Relaxed crystal structures

CuHgSBr (Pmma), relaxed in PBE:
{"group": "Pmma", "cell": {"a": 10.117, "b": 4.113, "c": 9.625}, "sites": [["Cu", "4i", 0.0787, 0, 0.2873], ["Hg", "2b", 0, 0.5, 0], ["Hg", "2f", 0.25, 0.5, 0.7181], ["S", "4j", 0.0105, 0.5, 0.7477], ["Br", "2e", 0.25, 0, 0.0629], ["Br", "2e", 0.25, 0, 0.4709]]}

K2ZrSe3 (C2/c), relaxed in PBE:
{"group": "C2/c", "cell": {"a": 12.754, "b": 8.749, "c": 7.234, "beta": 96.65}, "sites": [["K", "8f", 0.3401, 0.1625, 0.302], ["Zr", "4e", 0, 0.0864, 0.25], ["Se", "4e", 0, 0.3693, 0.25], ["Se", "8f", 0.1428, 0.0248, 0.0076]]}

K2HfSe3 (C2/c), relaxed in PBE:
{"group": "C2/c", "cell": {"a": 12.719, "b": 8.751, "c": 7.194, "beta": 97.09}, "sites": [["K", "8f", 0.3417, 0.161, 0.3064], ["Hf", "4e", 0, 0.0846, 0.25], ["Se", "4e", 0, 0.3665, 0.25], ["Se", "8f", 0.1419, 0.0285, 0.0071]]}

TlCuZrS3 (Cmcm), relaxed in PBE:
{"group": "Cmcm", "cell": {"a": 3.742, "b": 14.45, "c": 9.814}, "sites": [["Tl", "4c", 0, 0.7458, 0.25], ["Cu", "4c", 0, 0.4648, 0.25], ["Zr", "4a", 0, 0, 0], ["S", "4c", 0, 0.0622, 0.25], ["S", "8f", 0, 0.3802, 0.0521]]}
